Relaxed structures: Cmcm Al2TiO5(010) on F-43m AlAs(110)

2 cells of Al2TiO5(010) on 3 of AlAs(110), with [100] along [1-1-2]; the film is strained by +1.8% and −3.3% in the plane and +1.1% along its normal. The learned potential PET-MAD placed the film on the substrate, for up to three pairs of terminations. DFT then relaxed up to 6 Å on each side of the interface, with the rest of the substrate held and the rest of the film rigid, and the same atoms of each slab alone.

The interface (59 Al, 27 As, 80 O and 16 Ti atoms), relaxed in r2SCAN+rVV10:
182
Lattice="4.0073 5.6672 0 -8.0146 5.6672 0 0 0 50.4" pbc="T T F"
As -2.008 4.08 7.217
As 2 4.08 7.217
As -2.008 9.747 7.217
Al -4.011 5.238 7.897
Al -0.003 5.238 7.897
Al -4.011 10.905 7.897
Al -2.003 2.849 9.339
Al 2.004 2.848 9.339
Al -2.003 8.516 9.339
As -0.001 1.425 9.453
As -4.008 7.093 9.453
As -0.001 7.093 9.453
As -2.003 4.222 11.416
As 2.005 4.222 11.416
As -2.003 9.889 11.416
Al -4.006 5.652 11.456
Al 0.001 5.652 11.456
Al -4.006 11.32 11.456
As 0 1.417 13.438
Al -2.004 2.834 13.438
Al 2.004 2.834 13.438
As -4.007 7.084 13.438
As 0 7.084 13.438
Al -2.004 8.501 13.438
Al 0 0 15.442
As -6.011 4.25 15.442
As -2.004 4.25 15.442
As 2.004 4.25 15.442
Al -4.007 5.667 15.442
Al 0 5.667 15.442
As 0 1.417 17.446
Al -2.004 2.834 17.446
Al 2.004 2.834 17.446
As -4.007 7.084 17.446
As 0 7.084 17.446
Al -2.004 8.501 17.446
As 2.002 4.334 19.331
Al -3.986 5.634 19.4
Al 0.007 0.057 19.503
As -2.01 4.192 19.497
Al -0.036 5.682 19.492
As -2.01 9.921 19.487
Al 2.009 2.902 21.268
As -4.009 7.182 21.324
As 0.04 1.506 21.526
Al -2.074 2.776 21.539
Al -1.957 8.511 21.515
As -0.052 6.99 21.606
Al -4.133 5.407 22.889
As 2.181 4.498 22.965
Al 0.006 5.284 23.479
Al -7.832 5.709 23.501
As -2.229 4.198 23.555
As -1.974 9.789 23.635
O -7.504 6.252 25.205
O -1.71 1.882 25.274
O 0.125 5.334 25.287
O 2.274 3.528 25.365
Al -2.844 3.068 25.968
Al -6.2 5.385 26.185
O -4.907 6.689 26.304
Al -4.476 8.375 26.266
Al -1.083 6.1 26.402
Ti -0.613 1.417 26.543
Ti 1.278 4.379 26.533
O -0.247 7.723 26.475
O -2.206 4.641 26.634
O -3.19 9.532 26.615
O -4.849 4.445 27.15
O -2.509 7.052 27.156
O 0.287 2.939 27.379
O 2.43 5.657 27.417
O -7.103 6.101 27.736
O -2.084 2.451 27.77
O -0.158 5.445 27.856
Ti -3.684 5.722 27.878
Ti -1.659 8.598 27.883
O -5.238 8.883 27.865
Al -1.237 3.977 28.289
Al -4.126 10.299 28.292
Al 0.822 6.871 28.363
Al -6.209 7.501 28.386
O -4.761 6.539 29.132
O -2.628 4.928 29.169
O -0.543 7.868 29.158
O -2.768 9.321 29.173
O -0.729 3.668 30.011
O 3.416 5.013 30.011
O 1.267 6.51 30.041
O 1.368 2.109 30.053
Al -2.108 4.638 30.908
Al -5.249 6.857 30.908
Al -0.104 7.471 30.908
Al -3.245 9.691 30.908
Ti 0.329 2.916 31.323
Ti 2.333 5.749 31.323
O -3.221 3.3 31.392
O -6.138 5.361 31.393
O -1.218 6.133 31.392
O -4.135 8.195 31.393
O -3.678 5.747 31.82
O -1.674 8.58 31.82
O -0.675 1.5 32.11
O 1.329 4.333 32.11
O -1.129 3.945 32.541
O 0.875 6.778 32.541
O -6.228 7.552 32.539
O -4.225 10.385 32.539
Ti -4.68 4.329 32.606
Ti -2.676 7.163 32.606
Al -2.242 2.607 33.021
Al -0.238 5.441 33.021
Al -7.116 6.055 33.023
Al -5.112 8.888 33.023
O -3.598 3.604 33.909
O -5.761 5.061 33.908
O -1.594 6.438 33.909
O -3.757 7.894 33.908
O 0.41 0.767 34.738
O -1.755 2.226 34.736
O 2.414 3.601 34.738
O 0.248 5.059 34.736
Al -3.109 3.221 35.622
Al -6.251 5.441 35.622
Al -1.106 6.055 35.622
Al -4.247 8.274 35.622
Ti -0.673 1.499 36.037
Ti 1.331 4.332 36.037
O -2.219 4.716 36.105
O -5.137 6.778 36.107
O -0.216 7.55 36.105
O -3.133 9.612 36.107
O -4.679 4.33 36.534
O -2.676 7.163 36.534
O 0.327 2.916 36.824
O 2.331 5.75 36.824
O -2.131 2.528 37.255
O -0.127 5.362 37.255
Ti -3.678 5.746 37.321
O -7.23 6.135 37.253
Ti -1.675 8.58 37.321
O -5.226 8.969 37.253
Al -1.24 4.024 37.735
Al 0.763 6.858 37.735
Al -6.114 7.472 37.737
Al -4.11 10.305 37.737
O -2.621 5 38.594
O -4.734 6.495 38.596
O -0.618 7.833 38.594
O -2.731 9.328 38.596
O 1.433 2.135 39.487
O -0.772 3.692 39.482
O 3.436 4.968 39.487
O 1.231 6.526 39.482
Al -2.21 4.71 40.313
Al -5.145 6.784 40.315
Al -0.206 7.543 40.313
Al -3.142 9.618 40.315
Ti 0.328 2.916 40.73
Ti 2.331 5.749 40.73
O -3.17 3.264 40.762
O -6.193 5.4 40.773
O -1.166 6.097 40.762
O -4.189 8.234 40.773
O -3.679 5.749 41.312
O -1.675 8.582 41.312
O -0.683 1.505 41.504
O 1.321 4.338 41.504
O -1.045 3.886 42.132
O 0.959 6.72 42.132
O -6.325 7.619 42.15
O -4.321 10.453 42.15
Al -2.337 2.675 42.297
Ti -4.68 4.329 42.308
Al -0.333 5.508 42.297
Al -7.019 5.985 42.311
Ti -2.676 7.163 42.308
Al -5.015 8.818 42.311
O -3.511 3.506 43.334
O -5.842 5.154 43.342
O -1.507 6.34 43.334
O -3.839 7.988 43.342

The strained slab of Cmcm Al2TiO5(010) alone (32 Al, 80 O and 16 Ti atoms), relaxed in r2SCAN+rVV10:
128
Lattice="4.0073 5.6672 0 -8.0146 5.6672 0 0 0 32" pbc="T T F"
O 0.32 0.83 6.949
O 0.249 5.131 6.948
O -1.989 2.463 7.009
O -5.457 9.166 7.009
Ti -0.822 1.638 8.028
Ti 1.39 4.324 8.028
Al -6.544 5.683 7.966
Al -0.903 5.945 7.965
Al -3.147 3.281 8.083
Al -4.3 8.347 8.084
O -2.308 4.909 8.212
O -5.14 6.721 8.216
O -0.393 7.615 8.214
O -3.046 9.681 8.214
O -4.556 4.277 8.891
O -2.891 7.351 8.891
O 0.284 2.981 9.019
O 2.287 5.814 9.019
O -2.243 2.643 9.569
O -0.183 5.436 9.566
Ti -3.723 5.814 9.615
O -7.264 6.192 9.567
Ti -1.72 8.647 9.615
O -5.204 8.986 9.57
Al -1.186 4.033 10.032
Al 0.805 6.85 10.031
Al -6.259 7.594 10.032
Al -4.245 10.445 10.033
O -2.599 5.066 10.868
O -4.847 6.561 10.868
O -0.64 7.837 10.868
O -2.799 9.457 10.868
O 1.347 2.242 11.747
O -0.778 3.719 11.747
O 3.338 5.057 11.747
O 1.238 6.57 11.747
Al -2.152 4.704 12.615
Al -5.294 6.923 12.615
Al -0.149 7.537 12.615
Al -3.29 9.757 12.615
Ti 0.284 2.981 13.03
Ti 2.288 5.815 13.03
O -3.266 3.365 13.098
O -6.183 5.427 13.099
O -1.262 6.199 13.098
O -4.179 8.261 13.099
O -3.722 5.812 13.526
O -1.719 8.646 13.526
O -0.719 1.565 13.816
O 1.284 4.399 13.816
O -1.173 4.01 14.248
O 0.83 6.844 14.248
O -6.273 7.617 14.246
O -4.269 10.451 14.246
Ti -4.724 4.395 14.313
Ti -2.721 7.228 14.313
Al -2.287 2.673 14.727
Al -0.283 5.507 14.727
Al -7.16 6.12 14.729
Al -5.157 8.954 14.729
O -3.642 3.67 15.615
O -5.805 5.126 15.614
O -1.638 6.504 15.615
O -3.801 7.96 15.614
O 0.365 0.833 16.444
O -1.8 2.292 16.442
O 2.369 3.667 16.444
O 0.204 5.125 16.442
Al -3.154 3.287 17.329
Al -6.295 5.506 17.329
Al -1.15 6.12 17.329
Al -4.292 8.34 17.329
Ti -0.718 1.565 17.744
Ti 1.286 4.398 17.744
O -2.264 4.782 17.812
O -5.181 6.844 17.813
O -0.26 7.616 17.812
O -3.177 9.678 17.813
O -4.724 4.396 18.24
O -2.72 7.229 18.24
O 0.283 2.982 18.53
O 2.286 5.816 18.53
O -2.175 2.594 18.962
O -0.171 5.427 18.962
Ti -3.723 5.812 19.027
O -7.275 6.201 18.96
Ti -1.719 8.645 19.027
O -5.271 9.034 18.96
Al -1.285 4.09 19.441
Al 0.719 6.924 19.441
Al -6.159 7.537 19.443
Al -4.155 10.371 19.443
O -2.666 5.065 20.3
O -4.779 6.56 20.302
O -0.662 7.899 20.3
O -2.775 9.394 20.302
O 1.388 2.2 21.194
O -0.817 3.758 21.189
O 3.392 5.034 21.194
O 1.187 6.591 21.189
Al -2.254 4.775 22.02
Al -5.19 6.85 22.021
Al -0.251 7.609 22.02
Al -3.186 9.683 22.021
Ti 0.283 2.981 22.436
Ti 2.287 5.815 22.436
O -3.214 3.329 22.469
O -6.238 5.466 22.479
O -1.211 6.163 22.469
O -4.234 8.299 22.479
O -3.723 5.814 23.018
O -1.72 8.648 23.018
O -0.727 1.571 23.211
O 1.276 4.404 23.211
O -1.089 3.952 23.838
O 0.914 6.786 23.838
O -6.369 7.685 23.856
O -4.365 10.519 23.856
Al -2.381 2.741 24.003
Ti -4.724 4.395 24.014
Al -0.378 5.574 24.003
Al -7.063 6.05 24.017
Ti -2.72 7.229 24.014
Al -5.059 8.884 24.017
O -3.556 3.572 25.04
O -5.887 5.22 25.048
O -1.552 6.405 25.04
O -3.883 8.054 25.048
